Relaxed structures from a DFT study of N on Ge's site in Ge (Fd-3m); at the measured lattice

They can include metastable forms, forms that only their symmetry keeps from distorting, and reference structures, such as a clean host or a free molecule. Many lattices were held, and may come from another functional. Learned potentials proposed many of the starting structures, and made any amorphous part.

A supercell with the defect (63 Ge and 1 N atoms, net moment 1 μB), relaxed in r2SCAN:
64
Lattice="-11.3141 0.0001 0 -0.0001 11.3155 0 0 0 -11.3156" pbc="T T T"
Ge -4.762 6.553 -10.795
Ge -2.314 9.002 -10.758
Ge -10.633 0.682 -10.611
Ge -4.956 0.708 -10.602
Ge -2.112 3.525 -10.61
Ge -7.742 3.573 -10.617
Ge -10.606 6.359 -10.602
Ge -7.79 9.204 -10.61
Ge -3.498 5.019 -9.262
Ge -6.296 7.817 -9.262
Ge -6.359 2.136 -9.198
Ge -0.705 2.113 -9.19
Ge -9.179 4.955 -9.198
Ge -0.759 7.767 -9.249
Ge -9.201 10.61 -9.19
Ge -3.549 10.557 -9.249
Ge -7.779 0.713 -7.78
Ge -2.123 0.672 -7.805
Ge -10.601 3.536 -7.78
Ge -4.941 3.572 -7.815
Ge -7.743 6.374 -7.815
Ge -2.111 6.365 -7.769
Ge -10.642 9.192 -7.805
Ge -4.95 9.204 -7.769
Ge -9.194 2.12 -6.364
Ge -3.523 2.133 -6.376
Ge -0.704 4.946 -6.356
Ge -6.359 4.956 -6.378
Ge -9.182 7.793 -6.376
Ge -3.534 7.781 -6.362
Ge -6.369 10.611 -6.356
Ge -0.711 10.605 -6.366
Ge -7.779 3.536 -4.958
Ge -4.955 6.36 -4.952
Ge -10.61 0.704 -4.948
Ge -4.949 0.683 -4.926
Ge -2.123 3.561 -4.916
Ge -10.631 6.366 -4.926
Ge -7.754 9.193 -4.916
Ge -2.123 9.192 -4.941
Ge -6.369 2.114 -3.538
Ge -0.71 2.123 -3.532
Ge -9.2 4.946 -3.538
Ge -3.548 5.006 -3.485
Ge -6.309 7.768 -3.485
Ge -0.767 7.776 -3.478
Ge -3.539 10.549 -3.478
Ge -9.191 10.605 -3.532
Ge -7.754 0.672 -2.12
Ge -2.123 0.696 -2.122
Ge -4.949 3.526 -2.132
Ge -10.642 3.561 -2.12
Ge -7.789 6.366 -2.132
Ge -10.618 9.192 -2.122
Ge -2.312 6.514 -1.931
Ge -4.801 9.004 -1.931
Ge -9.181 2.133 -0.72
Ge -3.535 2.117 -0.709
Ge -6.295 5.02 -0.743
Ge -0.758 5.005 -0.694
Ge -9.197 7.781 -0.709
N -3.539 7.776 -0.703
Ge -0.767 10.548 -0.704
Ge -6.309 10.557 -0.694

A supercell with the defect (63 Ge and 1 N atoms, net moment 1 μB), relaxed in PBEsol:
64
Lattice="-11.3141 0.0001 0 -0.0001 11.3155 0 0 0 -11.3156" pbc="T T T"
Ge -4.762 6.553 -10.797
Ge -2.309 9.006 -10.796
Ge -10.638 0.676 -10.611
Ge -4.953 0.71 -10.606
Ge -2.119 3.534 -10.606
Ge -7.747 3.568 -10.611
Ge -10.605 6.362 -10.606
Ge -7.781 9.197 -10.606
Ge -3.523 5.013 -9.257
Ge -6.301 7.792 -9.257
Ge -0.77 7.766 -9.256
Ge -3.549 10.546 -9.256
Ge -6.364 2.128 -9.195
Ge -0.708 2.115 -9.195
Ge -9.186 4.951 -9.195
Ge -9.199 10.608 -9.195
Ge -7.779 0.708 -7.779
Ge -2.124 0.676 -7.811
Ge -10.606 3.536 -7.779
Ge -4.947 3.568 -7.811
Ge -7.747 6.368 -7.811
Ge -2.119 6.362 -7.777
Ge -10.639 9.191 -7.811
Ge -4.953 9.197 -7.777
Ge -9.193 2.122 -6.365
Ge -3.536 2.122 -6.365
Ge -6.364 4.951 -6.372
Ge -0.708 4.951 -6.359
Ge -9.193 7.78 -6.365
Ge -3.536 7.779 -6.365
Ge -6.364 10.608 -6.359
Ge -0.708 10.608 -6.372
Ge -10.606 0.708 -4.951
Ge -7.779 3.535 -4.951
Ge -4.953 6.362 -4.953
Ge -2.119 9.197 -4.953
Ge -4.947 0.676 -4.919
Ge -2.124 3.568 -4.919
Ge -10.638 6.368 -4.919
Ge -7.747 9.191 -4.919
Ge -6.364 2.115 -3.536
Ge -0.708 2.128 -3.536
Ge -9.199 4.951 -3.536
Ge -3.549 5.013 -3.474
Ge -6.302 7.766 -3.474
Ge -0.77 7.792 -3.474
Ge -3.523 10.546 -3.474
Ge -9.186 10.608 -3.536
Ge -7.747 0.676 -2.119
Ge -2.119 0.71 -2.125
Ge -4.953 3.534 -2.125
Ge -10.639 3.568 -2.119
Ge -7.781 6.362 -2.125
Ge -10.605 9.197 -2.125
Ge -2.309 6.552 -1.934
Ge -4.763 9.006 -1.934
Ge -9.193 2.122 -0.707
Ge -3.536 2.122 -0.707
Ge -6.301 5.013 -0.72
Ge -0.77 5.013 -0.694
Ge -9.193 7.779 -0.707
N -3.535 7.78 -0.707
Ge -6.302 10.546 -0.694
Ge -0.77 10.546 -0.72

A supercell with the defect (63 Ge and 1 N atoms, net moment 1 μB), relaxed in RPBE:
64
Lattice="-11.3141 0.0001 0 -0.0001 11.3155 0 0 0 -11.3156" pbc="T T T"
Ge -4.767 6.548 -10.792
Ge -2.304 9.012 -10.791
Ge -10.638 0.677 -10.613
Ge -4.953 0.709 -10.606
Ge -2.119 3.534 -10.606
Ge -7.747 3.567 -10.613
Ge -10.605 6.362 -10.606
Ge -7.78 9.197 -10.606
Ge -3.526 5.012 -9.256
Ge -6.303 7.789 -9.256
Ge -0.768 7.77 -9.255
Ge -3.545 10.547 -9.255
Ge -6.364 2.128 -9.195
Ge -0.708 2.115 -9.195
Ge -9.186 4.951 -9.195
Ge -9.199 10.608 -9.195
Ge -7.779 0.708 -7.779
Ge -2.126 0.677 -7.81
Ge -10.606 3.535 -7.779
Ge -4.946 3.567 -7.811
Ge -7.747 6.369 -7.811
Ge -2.119 6.362 -7.778
Ge -10.638 9.19 -7.81
Ge -4.953 9.197 -7.778
Ge -9.193 2.122 -6.365
Ge -3.536 2.122 -6.365
Ge -6.364 4.951 -6.372
Ge -0.708 4.951 -6.359
Ge -9.193 7.78 -6.365
Ge -3.536 7.779 -6.365
Ge -6.364 10.608 -6.359
Ge -0.708 10.608 -6.371
Ge -10.606 0.708 -4.951
Ge -7.779 3.535 -4.951
Ge -4.953 6.362 -4.953
Ge -2.119 9.197 -4.952
Ge -4.946 0.677 -4.92
Ge -2.126 3.567 -4.92
Ge -10.638 6.369 -4.92
Ge -7.748 9.19 -4.92
Ge -6.364 2.115 -3.536
Ge -0.708 2.128 -3.536
Ge -9.199 4.951 -3.536
Ge -3.545 5.012 -3.475
Ge -6.303 7.77 -3.475
Ge -0.769 7.789 -3.475
Ge -3.526 10.547 -3.475
Ge -9.186 10.608 -3.536
Ge -7.748 0.677 -2.118
Ge -2.119 0.709 -2.124
Ge -4.953 3.534 -2.124
Ge -10.638 3.567 -2.118
Ge -7.78 6.362 -2.124
Ge -10.605 9.197 -2.124
Ge -2.304 6.547 -1.939
Ge -4.768 9.012 -1.94
Ge -9.193 2.122 -0.707
Ge -3.536 2.122 -0.707
Ge -6.303 5.012 -0.717
Ge -0.768 5.012 -0.698
Ge -9.193 7.78 -0.707
N -3.536 7.78 -0.707
Ge -6.303 10.547 -0.698
Ge -0.769 10.547 -0.717
